Relaxed structures: F-43m InP(110) on Pbam Bi2Al4O9(100)

2 cells of InP(110) on 1 of Bi2Al4O9(100), with [001] along [001]; the film is strained by −2.7% and −3.6% in the plane and +2.7% along its normal. The learned potential PET-MAD placed the film on the substrate, for up to three pairs of terminations. DFT then relaxed up to 6 Å on each side of the interface, with the rest of the substrate held and the rest of the film rigid, and the same atoms of each slab alone.

The interface (20 Al, 10 Bi, 22 In, 45 O and 22 P atoms), relaxed in r2SCAN+rVV10:
119
Lattice="5.6766 0 0 0 8.1016 0 0 0 57.6" pbc="T T F"
Bi 0.001 1.064 7.156
O 0.001 7.503 8.369
O 1.371 1.789 8.479
O 4.304 1.779 8.484
O 2.837 7.452 8.57
Al 2.838 2.262 9.252
Al 1.436 7.83 9.534
Al 4.241 7.832 9.53
O 2.837 3.84 9.874
O 5.676 0.478 10.606
O 2.834 0.953 10.574
O 1.448 6.399 10.675
O 4.227 6.402 10.676
Al 2.839 5.299 10.799
Bi 0 2.693 10.925
Bi 5.676 6.749 12.2
Al 2.837 1.318 12.345
O 0 4.592 12.387
O 1.407 2.356 12.523
O 4.268 2.356 12.521
O 2.838 4.758 12.468
O 2.838 0 13.488
Al 1.477 4.051 13.488
Al 4.199 4.051 13.488
O 2.838 3.345 14.546
O 1.421 5.721 14.462
O 4.256 5.721 14.462
O 0 3.496 14.59
Al 2.838 6.788 14.633
Bi 0 1.337 14.773
Bi 0 5.388 16.052
Al 2.838 2.737 16.191
O 0 7.547 16.235
O 2.838 7.396 16.279
O 1.421 1.67 16.362
O 4.256 1.67 16.362
Al 1.477 0 17.336
Al 4.199 0 17.336
O 2.838 4.051 17.336
O 1.421 6.432 18.31
O 4.256 6.432 18.31
O 0 0.554 18.438
O 2.838 0.706 18.394
Al 2.838 5.364 18.481
Bi 0 2.713 18.621
Bi 0 6.764 19.899
Al 2.838 1.313 20.039
O 0 4.605 20.082
O 2.838 4.757 20.126
O 1.421 2.381 20.21
O 4.256 2.381 20.21
O 2.838 0 21.184
Al 1.477 4.051 21.184
Al 4.199 4.051 21.184
O 2.839 3.325 22.209
O 1.41 5.734 22.153
O 4.255 5.737 22.176
O 5.675 3.508 22.3
Al 2.828 6.787 22.313
Bi 0.011 1.341 22.497
Bi 5.675 5.387 23.759
Al 2.853 2.738 23.861
O 4.239 1.637 24.033
O 1.453 1.662 24.045
O 0.022 7.614 24.002
O 2.803 7.221 24.07
O 2.857 4.183 24.817
Al 4.309 0.126 25.148
Al 1.426 0.154 25.13
Al 2.851 5.795 25.323
O 4.32 6.442 25.917
O 1.401 6.444 26.003
O 2.879 0.76 26.099
O 0.029 0.525 26.389
Bi 0.092 6.833 27.583
In 2.805 1.602 27.978
P 1.748 3.805 28.453
P 2.203 7.595 29.13
In 3.387 5.388 29.384
P 4.743 1.579 30.649
In 0.788 3.395 30.862
P 5.119 5.551 31.125
In 0.661 7.808 31.134
In 3.707 1.581 32.998
P 2.111 3.524 33.051
In 3.552 5.569 33.135
P 2.17 7.671 33.142
P 4.972 1.55 35.225
In 0.772 3.574 35.225
P 4.972 5.601 35.225
In 0.772 7.625 35.225
In 3.61 1.549 37.361
P 2.134 3.575 37.361
In 3.61 5.6 37.361
P 2.134 7.626 37.361
P 4.972 1.55 39.498
In 0.772 3.574 39.498
P 4.972 5.601 39.498
In 0.772 7.625 39.498
In 3.61 1.549 41.635
P 2.134 3.575 41.635
In 3.61 5.6 41.635
P 2.134 7.626 41.635
P 4.972 1.55 43.772
In 0.772 3.574 43.772
P 4.972 5.601 43.772
In 0.772 7.625 43.772
In 3.587 1.552 45.872
P 2.103 3.577 45.931
In 3.587 5.603 45.872
P 2.103 7.627 45.931
P 4.966 1.551 48.005
P 4.966 5.601 48.005
In 0.769 3.576 48.125
In 0.769 7.627 48.125
In 3.191 1.555 49.755
In 3.191 5.605 49.755
P 1.926 3.579 50.427
P 1.926 7.63 50.427

The strained slab of F-43m InP(110) alone (22 In and 22 P atoms), relaxed in r2SCAN+rVV10:
44
Lattice="5.6766 0 0 0 8.1016 0 0 0 35.84" pbc="T T F"
P 1.915 3.574 6.974
P 1.915 7.624 6.974
In 3.186 1.548 7.652
In 3.186 5.599 7.652
In 0.775 3.572 9.273
In 0.775 7.623 9.273
P 4.964 1.547 9.411
P 4.965 5.598 9.411
In 3.58 1.547 11.541
P 2.094 3.573 11.478
In 3.58 5.598 11.541
P 2.094 7.623 11.478
P 4.966 1.546 13.646
In 0.766 3.571 13.646
P 4.966 5.597 13.646
In 0.766 7.622 13.646
In 3.604 1.546 15.783
P 2.128 3.572 15.783
In 3.604 5.596 15.783
P 2.128 7.623 15.783
P 4.966 1.546 17.92
In 0.766 3.571 17.92
P 4.966 5.597 17.92
In 0.766 7.622 17.92
In 3.604 1.546 20.056
P 2.128 3.572 20.056
In 3.604 5.596 20.056
P 2.128 7.623 20.056
P 4.966 1.546 22.193
In 0.766 3.571 22.193
P 4.966 5.597 22.193
In 0.766 7.622 22.193
In 3.581 1.548 24.293
In 3.581 5.599 24.293
P 2.096 3.573 24.353
P 2.096 7.624 24.353
P 4.96 1.547 26.427
P 4.96 5.598 26.427
In 0.763 3.572 26.547
In 0.763 7.623 26.547
In 3.185 1.551 28.176
In 3.185 5.602 28.176
P 1.92 3.575 28.849
P 1.92 7.626 28.849
